Relaxed structures from a DFT study of gaseous MoCl4(NMe2); name: tetrachloro(dimethylamido)molybdenum

They can include metastable forms and fragments. An ion may have rearranged or come apart. Learned potentials proposed many of the starting structures.

The neutral form of MoCl4(NMe2) (2 C, 4 Cl, 6 H, 1 Mo and 1 N atoms, doublet), relaxed in ωB97X-D3(BJ):
14
pbc="F F F"
Mo 1.191 -0.525 0.946
Cl 0.426 -2.667 1.289
Cl 2.641 -1.383 -0.608
Cl 2.454 1.397 0.997
Cl 0.386 0.047 3.014
C -1.574 -0.206 0.139
N -0.166 0.074 -0.131
C 0.07 0.87 -1.333
H -1.982 -0.822 -0.679
H -2.124 0.747 0.191
H -1.684 -0.743 1.086
H -0.385 1.865 -1.202
H -0.396 0.364 -2.194
H 1.143 0.983 -1.514

The cation of MoCl4(NMe2) (2 C, 4 Cl, 6 H, 1 Mo and 1 N atoms, charge +1, singlet), relaxed in ωB97X-D3(BJ):
14
pbc="F F F"
Mo -0.416 0.391 1.401
Cl -1.057 -1.721 1.918
Cl -2.48 1.076 1.721
Cl 1.072 0.248 3.013
Cl 0.172 2.557 1.084
C -0.664 0.395 -1.443
N 0.082 -0.079 -0.276
C 1.242 -0.94 -0.507
H -0.038 1.141 -1.961
H -0.873 -0.46 -2.104
H -1.608 0.867 -1.14
H 1.879 -0.48 -1.278
H 0.869 -1.921 -0.846
H 1.819 -1.075 0.417

The anion of MoCl4(NMe2) (2 C, 4 Cl, 6 H, 1 Mo and 1 N atoms, charge -1, triplet), relaxed in ωB97X-D3(BJ):
14
pbc="F F F"
Mo -0.479 0.483 1.464
Cl -0.539 -1.709 2.44
Cl -2.825 0.45 1.452
Cl 1.472 0.923 2.69
Cl -0.561 2.82 0.927
C -0.381 0.547 -1.461
N 0.071 -0.079 -0.229
C 1.001 -1.176 -0.438
H 0.464 1.041 -1.975
H -0.807 -0.221 -2.132
H -1.146 1.301 -1.245
H 1.858 -0.825 -1.042
H 0.504 -2.005 -0.974
H 1.368 -1.551 0.523
